Relaxed surfaces of AlMn2Co3 (P-3m1)

Miller indices refer to the conventional cell with roughly a = 4.0 Å, c = 4.9 Å. A slab's termination, or an adsorbate's site, needn't be the most stable one. Unless it was free, the lattice is the bulk crystal's, which may come from another functional.

A (10-12) slab (5 Al, 15 Co and 10 Mn atoms, net moment 45.3 μB), relaxed in RPBE:
30
Lattice="4.0618 0 0 0 8.6224 0 0 0 22.4836" pbc="T T F"
Mn 0 0.05 7.211
Co 2.031 1.487 7.197
Al 0 2.888 7.163
Co 2.031 4.305 7.233
Mn 0 5.742 7.165
Co 2.031 7.198 7.202
Al 2.031 0.019 9.215
Mn 2.031 2.88 9.185
Co 0 4.316 9.22
Mn 2.031 5.78 9.209
Co 0 7.186 9.182
Co 0 1.484 9.254
Mn 0 0 11.215
Co 2.031 1.453 11.242
Co 2.031 4.303 11.204
Al 0 5.765 11.242
Mn 0 2.907 11.268
Co 2.031 7.226 11.28
Co 0 1.423 13.229
Mn 2.031 0.026 13.298
Al 2.031 2.888 13.268
Co 0 4.344 13.302
Mn 2.031 5.749 13.275
Co 0 7.213 13.264
Al 0 0.018 15.321
Co 2.031 1.42 15.287
Mn 0 2.857 15.273
Co 2.031 4.331 15.282
Mn 0 5.787 15.319
Co 2.031 7.224 15.251

A (10-12) slab with H added as an adsorbate (10 Al, 30 Co, 1 H and 20 Mn atoms, net moment 90.7 μB), relaxed in RPBE with the first 36 atoms held:
61
Lattice="8.1235 0 0 0 8.6224 0 0 0 22.4836" pbc="T T F"
Co 2.031 1.487 5.947
Co 6.093 1.487 5.947
Al 0 2.888 5.913
Al 4.062 2.888 5.913
Mn 0 5.742 5.915
Mn 4.062 5.742 5.915
Mn 0 0.05 5.961
Mn 4.062 0.05 5.961
Co 2.031 4.305 5.983
Co 6.093 4.305 5.983
Co 2.031 7.198 5.952
Co 6.093 7.198 5.952
Mn 2.031 2.88 7.935
Mn 6.093 2.88 7.935
Co 0 7.186 7.932
Co 4.062 7.186 7.932
Al 2.031 0.019 7.965
Al 6.093 0.019 7.965
Co 0 1.484 8.004
Co 4.062 1.484 8.004
Co 0 4.316 7.97
Co 4.062 4.316 7.97
Mn 2.031 5.78 7.959
Mn 6.093 5.78 7.959
Mn 0 0 9.965
Mn 4.062 0 9.965
Co 2.031 1.453 9.992
Co 6.093 1.453 9.992
Mn 0 2.907 10.018
Mn 4.062 2.907 10.018
Co 2.031 4.303 9.954
Co 6.093 4.303 9.954
Al 0 5.765 9.992
Al 4.062 5.765 9.992
Co 2.031 7.226 10.03
Co 6.093 7.226 10.03
Mn 2.029 0.026 12.048
Mn 6.094 0.026 12.043
Co 0.001 1.431 11.99
Co 4.061 1.421 11.977
Al 2.03 2.888 12.02
Al 6.091 2.889 12.018
Co 0.001 4.342 12.048
Mn 2.031 5.749 12.024
Mn 6.091 5.752 12.017
Co 0.002 7.208 12.023
Co 4.061 7.216 12.01
Co 4.064 4.346 12.064
Co 2.027 1.42 14.034
Co 6.096 1.408 14.026
Mn 4.064 2.846 14.022
Mn 8.118 2.866 14.045
Co 2.065 4.333 14.033
Co 6.108 4.329 14.033
Co 2.027 7.222 14.002
Co 6.096 7.233 13.991
Al 0.005 0.016 14.074
Al 4.06 0.017 14.07
Mn 4.067 5.8 14.067
Mn 8.118 5.771 14.081
H 7.432 4.303 15.063

A (10-12) slab with H added as an adsorbate (10 Al, 30 Co, 1 H and 20 Mn atoms, net moment 91 μB), relaxed in RPBE with the first 36 atoms held:
61
Lattice="8.1235 0 0 0 8.6224 0 0 0 22.4836" pbc="T T F"
Co 2.031 1.487 5.947
Co 6.093 1.487 5.947
Al 0 2.888 5.913
Al 4.062 2.888 5.913
Mn 0 5.742 5.915
Mn 4.062 5.742 5.915
Mn 0 0.05 5.961
Mn 4.062 0.05 5.961
Co 2.031 4.305 5.983
Co 6.093 4.305 5.983
Co 2.031 7.198 5.952
Co 6.093 7.198 5.952
Mn 2.031 2.88 7.935
Mn 6.093 2.88 7.935
Co 0 7.186 7.932
Co 4.062 7.186 7.932
Al 2.031 0.019 7.965
Al 6.093 0.019 7.965
Co 0 1.484 8.004
Co 4.062 1.484 8.004
Co 0 4.316 7.97
Co 4.062 4.316 7.97
Mn 2.031 5.78 7.959
Mn 6.093 5.78 7.959
Mn 0 0 9.965
Mn 4.062 0 9.965
Co 2.031 1.453 9.992
Co 6.093 1.453 9.992
Mn 0 2.907 10.018
Mn 4.062 2.907 10.018
Co 2.031 4.303 9.954
Co 6.093 4.303 9.954
Al 0 5.765 9.992
Al 4.062 5.765 9.992
Co 2.031 7.226 10.03
Co 6.093 7.226 10.03
Mn 2.031 0.028 12.042
Co 4.063 1.427 11.982
Co 8.123 1.427 11.982
Al 2.031 2.887 12.016
Al 6.093 2.888 12.031
Mn 2.031 5.746 12.021
Mn 6.093 5.749 12.025
Co 4.063 7.213 12.009
Co 8.122 7.213 12.009
Mn 6.093 0.026 12.05
Co 4.063 4.342 12.053
Co 8.123 4.342 12.053
Co 6.093 1.414 14.048
Co 2.031 4.345 14.043
Co 6.093 4.342 14.034
Co 2.031 7.224 13.982
Co 6.093 7.226 14.008
Al 0.001 0.014 14.063
Al 4.06 0.014 14.063
Co 2.031 1.397 14.073
Mn 4.068 2.861 14.051
Mn 8.118 2.861 14.051
Mn 0 5.793 14.066
Mn 4.061 5.793 14.066
H 2.031 2.875 14.932

A (10-12) slab with Cl added as an adsorbate (10 Al, 1 Cl, 30 Co and 20 Mn atoms, net moment 90.6 μB), relaxed in RPBE with the first 36 atoms held:
61
Lattice="8.1235 0 0 0 8.6224 0 0 0 22.4836" pbc="T T F"
Co 2.031 1.487 5.947
Co 6.093 1.487 5.947
Al 0 2.888 5.913
Al 4.062 2.888 5.913
Mn 0 5.742 5.915
Mn 4.062 5.742 5.915
Mn 0 0.05 5.961
Mn 4.062 0.05 5.961
Co 2.031 4.305 5.983
Co 6.093 4.305 5.983
Co 2.031 7.198 5.952
Co 6.093 7.198 5.952
Mn 2.031 2.88 7.935
Mn 6.093 2.88 7.935
Co 0 7.186 7.932
Co 4.062 7.186 7.932
Al 2.031 0.019 7.965
Al 6.093 0.019 7.965
Co 0 1.484 8.004
Co 4.062 1.484 8.004
Co 0 4.316 7.97
Co 4.062 4.316 7.97
Mn 2.031 5.78 7.959
Mn 6.093 5.78 7.959
Mn 0 0 9.965
Mn 4.062 0 9.965
Co 2.031 1.453 9.992
Co 6.093 1.453 9.992
Mn 0 2.907 10.018
Mn 4.062 2.907 10.018
Co 2.031 4.303 9.954
Co 6.093 4.303 9.954
Al 0 5.765 9.992
Al 4.062 5.765 9.992
Co 2.031 7.226 10.03
Co 6.093 7.226 10.03
Mn 2.031 0.027 12.035
Mn 6.093 0.027 12.035
Co 0 1.432 11.988
Co 4.062 1.426 11.974
Al 2.028 2.893 12.026
Al 6.096 2.893 12.026
Mn 2.033 5.745 12.02
Mn 6.09 5.745 12.02
Co 0 7.204 12.024
Co 4.062 7.212 12.006
Co 0 4.348 12.077
Co 4.062 4.348 12.064
Co 2.036 1.4 14.02
Co 6.088 1.4 14.02
Mn 0 2.803 14.039
Mn 4.062 2.856 14.02
Co 2.03 4.342 14.048
Co 6.094 4.342 14.048
Co 2.037 7.239 13.982
Co 6.087 7.239 13.982
Al 0 0.015 14.071
Al 4.062 0.016 14.059
Mn 0 5.849 14.081
Mn 4.062 5.794 14.068
Cl 0 4.301 15.883

A (10-12) slab with Cl added as an adsorbate (10 Al, 1 Cl, 30 Co and 20 Mn atoms, net moment 90.4 μB), relaxed in RPBE with the first 36 atoms held:
61
Lattice="8.1235 0 0 0 8.6224 0 0 0 22.4836" pbc="T T F"
Co 2.031 1.487 5.947
Co 6.093 1.487 5.947
Al 0 2.888 5.913
Al 4.062 2.888 5.913
Mn 0 5.742 5.915
Mn 4.062 5.742 5.915
Mn 0 0.05 5.961
Mn 4.062 0.05 5.961
Co 2.031 4.305 5.983
Co 6.093 4.305 5.983
Co 2.031 7.198 5.952
Co 6.093 7.198 5.952
Mn 2.031 2.88 7.935
Mn 6.093 2.88 7.935
Co 0 7.186 7.932
Co 4.062 7.186 7.932
Al 2.031 0.019 7.965
Al 6.093 0.019 7.965
Co 0 1.484 8.004
Co 4.062 1.484 8.004
Co 0 4.316 7.97
Co 4.062 4.316 7.97
Mn 2.031 5.78 7.959
Mn 6.093 5.78 7.959
Mn 0 0 9.965
Mn 4.062 0 9.965
Co 2.031 1.453 9.992
Co 6.093 1.453 9.992
Mn 0 2.907 10.018
Mn 4.062 2.907 10.018
Co 2.031 4.303 9.954
Co 6.093 4.303 9.954
Al 0 5.765 9.992
Al 4.062 5.765 9.992
Co 2.031 7.226 10.03
Co 6.093 7.226 10.03
Mn 2.032 0.027 12.031
Mn 6.097 0.026 12.039
Co 0.002 1.434 11.99
Co 4.064 1.423 11.972
Al 2.031 2.896 12.029
Al 6.099 2.891 12.021
Mn 2.037 5.743 12.021
Mn 6.095 5.745 12.017
Co 0.001 7.202 12.025
Co 4.064 7.214 12.003
Co 0.004 4.348 12.08
Co 4.061 4.348 12.06
Co 2.044 1.387 14.009
Co 6.094 1.41 14.025
Mn 4.069 2.851 14.016
Co 6.07 4.341 14.027
Co 6.094 7.23 13.986
Co 2.043 7.25 13.971
Al 4.077 0.015 14.06
Al 8.121 0.015 14.072
Mn 0.01 2.809 14.052
Co 2.05 4.344 14.051
Mn 0.007 5.839 14.092
Mn 4.067 5.8 14.064
Cl 0.446 4.294 15.883

A (10-12) slab with Cl added as an adsorbate (10 Al, 1 Cl, 30 Co and 20 Mn atoms, net moment 90.5 μB), relaxed in RPBE with the first 36 atoms held:
61
Lattice="8.1235 0 0 0 8.6224 0 0 0 22.4836" pbc="T T F"
Co 2.031 1.487 5.947
Co 6.093 1.487 5.947
Al 0 2.888 5.913
Al 4.062 2.888 5.913
Mn 0 5.742 5.915
Mn 4.062 5.742 5.915
Mn 0 0.05 5.961
Mn 4.062 0.05 5.961
Co 2.031 4.305 5.983
Co 6.093 4.305 5.983
Co 2.031 7.198 5.952
Co 6.093 7.198 5.952
Mn 2.031 2.88 7.935
Mn 6.093 2.88 7.935
Co 0 7.186 7.932
Co 4.062 7.186 7.932
Al 2.031 0.019 7.965
Al 6.093 0.019 7.965
Co 0 1.484 8.004
Co 4.062 1.484 8.004
Co 0 4.316 7.97
Co 4.062 4.316 7.97
Mn 2.031 5.78 7.959
Mn 6.093 5.78 7.959
Mn 0 0 9.965
Mn 4.062 0 9.965
Co 2.031 1.453 9.992
Co 6.093 1.453 9.992
Mn 0 2.907 10.018
Mn 4.062 2.907 10.018
Co 2.031 4.303 9.954
Co 6.093 4.303 9.954
Al 0 5.765 9.992
Al 4.062 5.765 9.992
Co 2.031 7.226 10.03
Co 6.093 7.226 10.03
Mn 2.03 0.037 12.049
Mn 6.092 0.02 12.037
Co 4.065 1.427 11.983
Co 8.119 1.427 11.983
Al 2.03 2.885 12.028
Al 6.092 2.89 12.028
Mn 2.031 5.739 12.021
Mn 6.092 5.75 12.017
Co 0.002 7.215 12.002
Co 4.058 7.215 12.001
Co -0.001 4.342 12.061
Co 4.061 4.342 12.061
Co 6.092 1.389 14.021
Co 2.029 4.357 14.04
Co 6.091 4.364 14.03
Co 2.03 7.229 13.973
Co 6.091 7.229 13.994
Al 0.005 0.01 14.059
Al 4.055 0.011 14.059
Co 2.03 1.402 14.072
Mn 4.103 2.85 14.064
Mn 8.082 2.85 14.064
Mn 0.003 5.809 14.06
Mn 4.056 5.808 14.06
Cl 2.025 2.923 15.822

A (10-12) slab (10 Al, 30 Co and 20 Mn atoms, net moment 91.2 μB), relaxed in RPBE with the first 36 atoms held:
60
Lattice="8.1235 0 0 0 8.6224 0 0 0 22.4836" pbc="T T F"
Co 2.031 1.487 5.947
Co 6.093 1.487 5.947
Al 0 2.888 5.913
Al 4.062 2.888 5.913
Mn 0 5.742 5.915
Mn 4.062 5.742 5.915
Mn 0 0.05 5.961
Mn 4.062 0.05 5.961
Co 2.031 4.305 5.983
Co 6.093 4.305 5.983
Co 2.031 7.198 5.952
Co 6.093 7.198 5.952
Mn 2.031 2.88 7.935
Mn 6.093 2.88 7.935
Co 0 7.186 7.932
Co 4.062 7.186 7.932
Al 2.031 0.019 7.965
Al 6.093 0.019 7.965
Co 0 1.484 8.004
Co 4.062 1.484 8.004
Co 0 4.316 7.97
Co 4.062 4.316 7.97
Mn 2.031 5.78 7.959
Mn 6.093 5.78 7.959
Mn 0 0 9.965
Mn 4.062 0 9.965
Co 2.031 1.453 9.992
Co 6.093 1.453 9.992
Mn 0 2.907 10.018
Mn 4.062 2.907 10.018
Co 2.031 4.303 9.954
Co 6.093 4.303 9.954
Al 0 5.765 9.992
Al 4.062 5.765 9.992
Co 2.031 7.226 10.03
Co 6.093 7.226 10.03
Mn 2.031 0.026 12.047
Mn 6.093 0.026 12.047
Co 0 1.424 11.977
Co 4.062 1.423 11.977
Al 2.031 2.888 12.019
Al 6.093 2.888 12.019
Co 4.062 4.344 12.05
Mn 2.031 5.749 12.024
Mn 6.094 5.749 12.024
Co 0.001 7.214 12.011
Co 4.062 7.214 12.011
Co 0.001 4.344 12.053
Co 2.033 1.417 14.039
Co 6.093 1.417 14.04
Mn 0.002 2.854 14.022
Mn 4.063 2.858 14.021
Co 2.034 4.332 14.031
Co 6.091 4.332 14.031
Co 2.032 7.227 14.005
Co 6.093 7.226 14.006
Al 0 0.019 14.067
Al 4.063 0.019 14.067
Mn 0.001 5.793 14.067
Mn 4.062 5.789 14.067
